Relaxed surfaces of Er2Rh3Ge (R-3m)

Miller indices refer to the conventional cell with roughly a = 5.5 Å, c = 11.7 Å. A slab's termination, or an adsorbate's site, needn't be the most stable one. Unless it was free, the lattice is the bulk crystal's, which may come from another functional.

A (01-12) slab (8 Er, 4 Ge and 12 Rh atoms), relaxed in RPBE:
24
Lattice="5.1296 0 0 0 11.2407 0 0 0 22.8195" pbc="T T F"
Ge 5.057 0 7.738
Rh 2.394 0 7.822
Er 1.532 2.714 8.601
Er 1.532 8.526 8.601
Rh 4.127 1.437 9.529
Rh 4.127 9.804 9.529
Rh 4.122 4.306 9.631
Rh 4.122 6.935 9.631
Er 1.722 0 10.466
Er 1.731 5.62 10.466
Rh 0.514 2.776 11.41
Ge 3.079 2.857 11.41
Ge 3.079 8.384 11.41
Rh 0.514 8.464 11.41
Er 4.436 0 12.354
Er 4.427 5.62 12.353
Rh 2.036 4.306 13.189
Rh 2.036 6.935 13.189
Rh 2.031 1.437 13.29
Rh 2.031 9.804 13.29
Er 4.626 2.714 14.218
Er 4.626 8.526 14.218
Rh 3.764 0 14.997
Ge 1.101 0 15.081

A (01-12) slab with H added as an adsorbate (8 Er, 4 Ge, 1 H and 12 Rh atoms), relaxed in RPBE with the first 14 atoms held:
25
Lattice="5.1296 0 0 0 11.2407 0 0 0 22.8195" pbc="T T F"
Ge 5.057 0 6.488
Rh 2.394 0 6.572
Er 1.532 2.714 7.351
Er 1.532 8.526 7.351
Rh 4.127 1.437 8.279
Rh 4.127 9.804 8.279
Rh 4.122 4.306 8.381
Rh 4.122 6.935 8.381
Er 1.722 0 9.216
Er 1.731 5.62 9.216
Rh 0.514 2.776 10.16
Ge 3.079 2.857 10.16
Ge 3.079 8.384 10.16
Rh 0.514 8.464 10.16
Er 4.438 0 11.085
Er 4.431 5.621 11.104
Rh 2.034 1.432 12.037
Rh 2.047 4.265 11.976
Rh 2.042 6.971 11.973
Rh 2.034 9.805 12.039
Er 4.651 2.689 12.96
H 2.651 5.617 12.992
Er 4.659 8.555 12.962
Rh 3.778 11.24 13.733
Ge 1.116 0 13.831

A (01-12) slab with CH3 added as an adsorbate (1 C, 8 Er, 4 Ge, 3 H and 12 Rh atoms), relaxed in RPBE with the first 14 atoms held:
28
Lattice="5.1296 0 0 0 11.2407 0 0 0 22.8195" pbc="T T F"
Ge 5.057 0 6.488
Rh 2.394 0 6.572
Er 1.532 2.714 7.351
Er 1.532 8.526 7.351
Rh 4.127 1.437 8.279
Rh 4.127 9.804 8.279
Rh 4.122 4.306 8.381
Rh 4.122 6.935 8.381
Er 1.722 0 9.216
Er 1.731 5.62 9.216
Rh 0.514 2.776 10.16
Ge 3.079 2.857 10.16
Ge 3.079 8.384 10.16
Rh 0.514 8.464 10.16
Er 4.427 5.61 11.104
Er 4.443 11.22 11.062
Rh 2.049 1.401 12.025
Rh 1.998 4.225 12.027
Rh 2.067 6.961 11.991
Rh 2.053 9.781 12.044
Er 4.656 8.559 12.947
Er 4.731 2.615 12.953
C 2.849 5.777 13.633
Rh 3.805 11.211 13.728
H 2.554 4.659 13.799
Ge 1.149 11.212 13.843
H 3.941 5.765 13.869
H 2.359 6.233 14.511

A (01-12) slab with CH3 added as an adsorbate (1 C, 8 Er, 4 Ge, 3 H and 12 Rh atoms), relaxed in RPBE with the first 14 atoms held:
28
Lattice="5.1296 0 0 0 11.2407 0 0 0 22.8195" pbc="T T F"
Ge 5.057 0 6.488
Rh 2.394 0 6.572
Er 1.532 2.714 7.351
Er 1.532 8.526 7.351
Rh 4.127 1.437 8.279
Rh 4.127 9.804 8.279
Rh 4.122 4.306 8.381
Rh 4.122 6.935 8.381
Er 1.722 0 9.216
Er 1.731 5.62 9.216
Rh 0.514 2.776 10.16
Ge 3.079 2.857 10.16
Ge 3.079 8.384 10.16
Rh 0.514 8.464 10.16
Er 4.418 5.582 11.108
Er 4.433 11.229 11.076
Rh 1.993 6.885 11.899
Rh 2.031 1.352 11.996
Rh 2.127 4.177 12.084
Rh 2.05 9.75 12.054
Er 4.709 8.556 12.944
Er 4.571 2.662 12.988
Rh 3.773 11.208 13.744
Ge 1.116 11.21 13.832
C 3.106 4.512 14.054
H 4.157 4.875 14.171
H 2.52 5.276 14.58
H 3.003 3.595 14.684
